Relaxed structures: Fm-3m ThN(110) on P4132 Nb3Al2C(110)

4 cells of ThN(110) on 1 of Nb3Al2C(110), with [1-10] along [001]; the film is strained by −3.0% and −3.0% in the plane and +3.0% along its normal. The learned potential PET-MAD placed the film on the substrate, for up to three pairs of terminations. DFT then relaxed up to 6 Å on each side of the interface, with the rest of the substrate held and the rest of the film rigid, and the same atoms of each slab alone.

The interface (24 Al, 12 C, 28 N, 36 Nb and 28 Th atoms), relaxed in r2SCAN+rVV10:
128
Lattice="7.0812 0 0 0 10.0144 0 0 0 40.32" pbc="T T F"
Al 6.535 4.996 6.725
Al 5.855 7.523 6.727
Nb 4.965 0.495 6.946
Nb 0.348 2.004 6.943
Al 2.232 0.008 7.687
Al 3.072 2.49 7.688
Nb 3.835 5.32 7.709
Nb 1.47 7.189 7.709
C 6.195 1.254 8.428
Al 1.291 4.33 8.42
Al 4.017 8.187 8.418
Nb 5.608 3.384 8.834
Nb 6.786 9.138 8.831
Nb 6.197 6.257 9.299
Nb 4.455 0.811 9.692
Nb 0.854 1.696 9.692
C 4.411 5.022 9.716
C 0.898 7.494 9.717
Nb 2.657 6.259 10.169
Nb 3.225 3.341 10.562
Nb 2.086 9.177 10.561
C 2.655 1.251 10.936
Al 0.509 4.297 10.948
Al 4.804 8.226 10.945
Al 5.803 2.507 11.661
Al 6.588 10.012 11.661
Nb 4.991 5.406 11.804
Nb 0.323 7.109 11.807
Nb 3.857 0.402 12.604
Nb 1.454 2.102 12.604
Al 2.269 5.007 12.748
Al 3.042 7.511 12.748
Al 4.039 3.208 13.453
C 6.196 6.259 13.453
Al 1.272 9.31 13.453
Nb 6.765 4.157 13.855
Nb 5.627 8.36 13.855
Nb 6.196 1.252 14.257
C 4.426 0 14.705
C 0.885 2.504 14.705
Nb 4.426 5.811 14.705
Nb 0.885 6.707 14.705
Nb 2.655 1.252 15.152
Nb 2.087 4.157 15.555
Nb 3.224 8.36 15.555
Al 4.818 3.215 15.964
C 2.658 6.258 15.992
Al 0.497 9.303 15.964
Al 6.584 5.005 16.704
Al 5.816 7.51 16.698
Nb 4.996 0.413 16.796
Nb 0.322 2.091 16.8
Nb 3.879 5.429 17.624
Nb 1.439 7.088 17.621
Al 3.024 2.527 17.738
Al 2.288 9.996 17.734
C 6.203 1.252 18.5
Al 1.25 4.292 18.497
Al 4.068 8.23 18.482
Nb 5.589 3.326 18.875
Nb 6.809 9.191 18.871
Nb 6.208 6.257 19.428
Nb 4.312 0.865 19.566
Nb 1.008 1.637 19.581
C 4.448 4.951 19.812
C 0.877 7.569 19.811
Nb 2.672 6.267 19.978
Nb 3.226 3.432 20.716
Nb 2.083 9.098 20.703
Al 0.343 3.985 20.922
Al 4.955 8.52 20.908
C 2.682 1.256 21.009
Th 4.513 6.023 22.499
Th 0.921 6.461 22.502
N 4.191 3.611 22.632
N 1.215 8.897 22.634
Th 4.499 1.182 22.655
Th 0.925 1.335 22.695
N 0.82 3.905 22.777
N 4.632 8.617 22.792
N 2.718 6.257 24.324
N 2.732 1.245 24.398
N 6.271 6.256 24.366
N 6.236 1.246 24.52
Th 2.656 3.786 24.502
Th 6.206 3.772 24.541
Th 2.777 8.724 24.495
Th 6.317 8.741 24.529
N 0.899 3.782 26.329
Th 4.488 6.238 26.341
Th 0.953 6.275 26.34
N 4.536 8.734 26.311
Th 4.481 1.24 26.364
Th 0.953 1.254 26.364
N 4.465 3.725 26.351
N 0.977 8.779 26.351
N 2.719 1.248 28.24
N 6.26 1.248 28.24
Th 2.719 3.752 28.24
Th 6.26 3.752 28.24
N 2.719 6.255 28.24
N 6.26 6.255 28.24
Th 2.719 8.759 28.24
Th 6.26 8.759 28.24
N 0.952 3.753 30.038
N 4.492 3.753 30.038
N 0.952 8.76 30.038
N 4.492 8.76 30.038
Th 0.949 1.244 30.064
Th 4.49 1.244 30.064
Th 0.949 6.251 30.064
Th 4.49 6.251 30.064
Th 2.723 3.742 31.943
Th 6.263 3.742 31.943
Th 2.723 8.749 31.943
Th 6.263 8.749 31.943
N 2.722 1.241 32.075
N 6.262 1.241 32.075
N 2.722 6.249 32.075
N 6.262 6.249 32.075
N 0.954 3.744 33.47
N 4.495 3.744 33.47
N 0.954 8.751 33.47
N 4.495 8.751 33.47
Th 0.951 1.24 33.751
Th 4.492 1.24 33.751
Th 0.951 6.247 33.751
Th 4.492 6.247 33.751

The strained slab of Fm-3m ThN(110) alone (28 N and 28 Th atoms), relaxed in r2SCAN+rVV10:
56
Lattice="7.0812 0 0 0 10.0144 0 0 0 25.6" pbc="T T F"
Th 4.577 1.24 7.106
Th 1.037 1.371 7.117
Th 4.577 6.146 7.117
Th 1.036 6.277 7.107
N 1.037 3.595 7.487
N 4.578 3.922 7.486
N 1.037 8.503 7.478
N 4.578 9.028 7.478
N 2.791 1.26 8.872
N 6.365 1.261 8.873
N 2.824 6.256 8.873
N 6.331 6.257 8.873
Th 2.808 3.759 9.114
Th 6.348 3.759 9.114
Th 2.808 8.766 9.051
Th 6.348 8.766 9.05
Th 1.037 1.247 10.928
Th 4.578 1.255 10.931
N 1.037 3.747 10.938
N 4.578 3.771 10.938
Th 1.037 6.263 10.931
Th 4.578 6.271 10.928
N 1.037 8.757 10.898
N 4.578 8.775 10.898
N 2.807 1.257 12.815
N 6.348 1.257 12.815
Th 2.807 3.76 12.815
Th 6.348 3.76 12.815
N 2.807 6.264 12.815
N 6.348 6.264 12.815
Th 2.807 8.767 12.815
Th 6.348 8.767 12.815
Th 1.037 1.253 14.639
Th 4.578 1.253 14.639
N 1.04 3.761 14.613
N 4.58 3.761 14.613
Th 1.037 6.26 14.639
Th 4.578 6.26 14.639
N 1.04 8.768 14.613
N 4.58 8.768 14.613
Th 2.811 3.75 16.518
Th 6.351 3.75 16.518
Th 2.811 8.758 16.518
Th 6.351 8.758 16.518
N 2.81 1.25 16.65
N 6.35 1.25 16.65
N 2.81 6.257 16.65
N 6.35 6.257 16.65
N 1.042 3.752 18.045
N 4.583 3.752 18.045
N 1.042 8.759 18.045
N 4.583 8.759 18.045
Th 1.039 1.248 18.325
Th 4.58 1.248 18.325
Th 1.039 6.255 18.325
Th 4.58 6.255 18.325

The interface (24 Al, 12 C, 28 N, 36 Nb and 28 Th atoms), relaxed in r2SCAN+rVV10:
128
Lattice="7.0812 0 0 0 10.0144 0 0 0 40.32" pbc="T T F"
C 6.195 1.248 6.645
Al 1.266 4.204 6.635
Al 4.037 8.321 6.635
Nb 5.672 3.359 7.081
Nb 6.712 9.153 7.09
Nb 6.196 6.256 7.393
C 4.413 4.957 7.697
C 0.897 7.561 7.698
Nb 4.501 0.795 7.812
Nb 0.803 1.71 7.809
Nb 2.654 6.255 8.149
Nb 3.236 3.345 8.645
Nb 2.076 9.171 8.646
C 2.654 1.251 8.908
Al 0.491 4.315 9.055
Al 4.822 8.204 9.054
Al 5.813 2.508 9.76
Al 6.577 10.01 9.763
Nb 4.996 5.412 9.872
Nb 0.314 7.102 9.876
Nb 3.838 0.431 10.687
Nb 1.472 2.07 10.687
Al 2.277 5.015 10.813
Al 3.034 7.502 10.812
Al 4.037 3.214 11.53
C 6.193 6.258 11.524
Al 1.276 9.304 11.532
Nb 6.765 4.157 11.926
Nb 5.627 8.36 11.926
Nb 6.196 1.252 12.328
C 4.426 0 12.775
C 0.885 2.504 12.775
Nb 4.426 5.811 12.775
Nb 0.885 6.707 12.775
Nb 2.655 1.252 13.223
Nb 2.087 4.157 13.625
Nb 3.224 8.36 13.625
Al 4.813 3.208 14.027
C 2.655 6.259 14.027
Al 0.498 9.31 14.027
Al 6.583 5.007 14.732
Al 5.809 7.511 14.732
Nb 4.994 0.402 14.877
Nb 0.317 2.102 14.877
Nb 3.858 5.4 15.664
Nb 1.453 7.118 15.664
Al 2.263 0.005 15.826
Al 3.049 2.498 15.825
Al 1.277 4.286 16.532
Al 4.035 8.232 16.533
C 6.196 1.252 16.551
Nb 5.64 3.352 16.961
Nb 6.753 9.166 16.962
Nb 6.197 6.259 17.298
Nb 4.427 0.795 17.801
Nb 0.884 1.709 17.801
C 4.42 5 17.757
C 0.892 7.52 17.758
Nb 2.655 6.259 18.122
Nb 3.263 3.305 18.664
Nb 2.049 9.212 18.669
C 2.655 1.252 19.06
Al 0.511 4.312 19.071
Al 4.798 8.206 19.075
Nb 5.065 5.378 19.745
Nb 0.246 7.139 19.746
Al 5.818 2.557 19.797
Al 6.575 9.963 19.8
Al 2.422 5.025 20.571
Al 2.889 7.483 20.577
Nb 3.913 0.778 20.823
Nb 1.399 1.736 20.821
Th 4.28 3.802 22.635
Th 1.031 8.728 22.633
Th 0.641 4.082 22.749
Th 4.667 8.452 22.75
N 4.4 1.089 22.777
N 0.911 1.433 22.777
N 4.49 6.071 23.196
N 0.823 6.455 23.197
Th 2.655 1.258 24.478
Th 6.196 1.258 24.488
N 2.565 3.771 24.49
N 2.744 8.761 24.489
N 6.123 3.739 24.621
N 6.272 8.793 24.617
Th 2.656 6.266 24.697
Th 6.196 6.267 24.82
N 4.425 1.247 26.355
N 0.888 1.27 26.355
Th 0.873 3.729 26.49
Th 4.405 3.713 26.485
Th 0.903 8.818 26.485
Th 4.435 8.802 26.489
N 4.387 6.248 26.578
N 0.925 6.282 26.577
Th 2.654 1.258 28.382
Th 6.195 1.258 28.382
N 2.654 3.762 28.382
N 6.195 3.762 28.382
Th 2.654 6.265 28.382
Th 6.195 6.265 28.382
N 2.654 8.769 28.382
N 6.195 8.769 28.382
N 0.887 1.259 30.18
N 4.428 1.259 30.18
Th 0.884 3.758 30.207
Th 4.425 3.758 30.207
N 0.887 6.266 30.18
N 4.428 6.266 30.18
Th 0.884 8.765 30.207
Th 4.425 8.765 30.207
Th 2.658 1.248 32.086
Th 6.199 1.248 32.086
Th 2.658 6.255 32.086
Th 6.199 6.255 32.086
N 2.657 3.755 32.218
N 6.197 3.755 32.218
N 2.657 8.762 32.218
N 6.197 8.762 32.218
N 0.889 1.25 33.613
N 4.43 1.25 33.613
N 0.889 6.258 33.613
N 4.43 6.258 33.613
Th 0.887 3.753 33.893
Th 4.427 3.753 33.893
Th 0.887 8.761 33.893
Th 4.427 8.761 33.893

The interface (24 Al, 12 C, 28 N, 36 Nb and 28 Th atoms), relaxed in r2SCAN+rVV10:
128
Lattice="7.0812 0 0 0 10.0144 0 0 0 40.32" pbc="T T F"
Al 3.123 2.562 6.591
Nb 3.731 5.329 6.576
Nb 1.578 7.184 6.579
Al 2.174 9.96 6.591
Al 1.185 4.358 7.113
Al 4.121 8.162 7.119
C 6.194 1.25 7.702
Nb 5.609 3.344 7.795
Nb 6.782 9.171 7.799
Nb 6.195 6.256 8.073
Nb 4.264 0.766 8.389
Nb 1.041 1.74 8.389
C 4.391 5.03 8.517
C 0.919 7.482 8.518
Nb 2.658 6.259 9.037
Nb 3.251 3.342 9.41
Nb 2.063 9.173 9.41
Al 0.525 4.287 9.728
Al 4.787 8.234 9.726
C 2.655 1.25 9.801
Al 5.816 2.508 10.485
Al 6.576 10.011 10.486
Nb 5.012 5.389 10.599
Nb 0.301 7.127 10.6
Nb 3.867 0.407 11.411
Nb 1.443 2.097 11.412
Al 2.269 5.007 11.557
Al 3.042 7.511 11.557
Al 4.039 3.208 12.262
C 6.196 6.259 12.262
Al 1.272 9.31 12.262
Nb 6.765 4.157 12.664
Nb 5.627 8.36 12.664
Nb 6.196 1.252 13.066
C 4.426 0 13.514
C 0.885 2.504 13.514
Nb 4.426 5.811 13.514
Nb 0.885 6.707 13.514
Nb 2.655 1.252 13.961
Nb 2.087 4.157 14.364
Nb 3.224 8.36 14.364
Al 4.813 3.208 14.766
C 2.655 6.259 14.766
Al 0.498 9.31 14.766
Al 6.577 5.011 15.45
Al 5.815 7.507 15.45
Nb 4.993 0.415 15.626
Nb 0.319 2.088 15.626
Nb 3.84 5.401 16.442
Nb 1.471 7.117 16.442
Al 2.265 0.006 16.573
Al 3.047 2.497 16.573
Al 1.276 4.298 17.227
Al 4.035 8.22 17.227
C 6.196 1.252 17.273
Nb 5.602 3.362 17.63
Nb 6.79 9.156 17.63
Nb 6.196 6.259 18.015
Nb 4.477 0.781 18.599
Nb 0.835 1.722 18.598
C 4.459 5.018 18.575
C 0.852 7.499 18.575
Nb 2.656 6.259 19.007
Nb 3.243 3.348 19.314
Nb 2.068 9.169 19.313
C 2.656 1.251 19.632
Al 0.523 4.402 19.64
Al 4.789 8.115 19.641
Al 5.827 2.566 20.311
Al 6.568 9.951 20.312
Nb 5.045 5.516 20.734
Nb 0.267 6.998 20.734
Th 0.809 3.592 22.588
Th 4.511 8.917 22.591
N 4.478 6 22.675
N 0.84 6.511 22.675
Th 4.282 3.382 22.853
Th 1.037 9.127 22.853
N 4.392 1.058 23.2
N 0.925 1.437 23.199
Th 2.66 6.255 24.386
Th 6.2 6.255 24.381
N 6.21 3.766 24.465
N 6.191 8.745 24.465
N 2.553 3.796 24.593
N 2.766 8.714 24.595
Th 6.2 1.248 24.787
Th 2.659 1.248 24.855
N 4.421 6.239 26.278
N 0.899 6.27 26.278
Th 0.869 3.821 26.466
Th 4.423 3.792 26.482
Th 0.895 8.718 26.482
Th 4.45 8.689 26.466
N 4.448 1.204 26.6
N 0.871 1.292 26.6
Th 2.659 1.247 28.378
Th 6.2 1.247 28.378
N 2.659 3.751 28.378
N 6.2 3.751 28.378
Th 2.659 6.255 28.378
Th 6.2 6.255 28.378
N 2.659 8.758 28.378
N 6.2 8.758 28.378
N 0.892 1.248 30.176
N 4.433 1.248 30.176
Th 0.889 3.747 30.202
Th 4.43 3.747 30.202
N 0.892 6.256 30.176
N 4.433 6.256 30.176
Th 0.889 8.754 30.202
Th 4.43 8.754 30.202
Th 2.663 1.237 32.081
Th 6.204 1.237 32.081
Th 2.663 6.245 32.081
Th 6.204 6.245 32.081
N 2.662 3.744 32.214
N 6.203 3.744 32.214
N 2.662 8.751 32.214
N 6.203 8.751 32.214
N 0.894 1.239 33.608
N 4.435 1.239 33.608
N 0.894 6.247 33.608
N 4.435 6.247 33.608
Th 0.892 3.743 33.889
Th 4.432 3.743 33.889
Th 0.892 8.75 33.889
Th 4.432 8.75 33.889
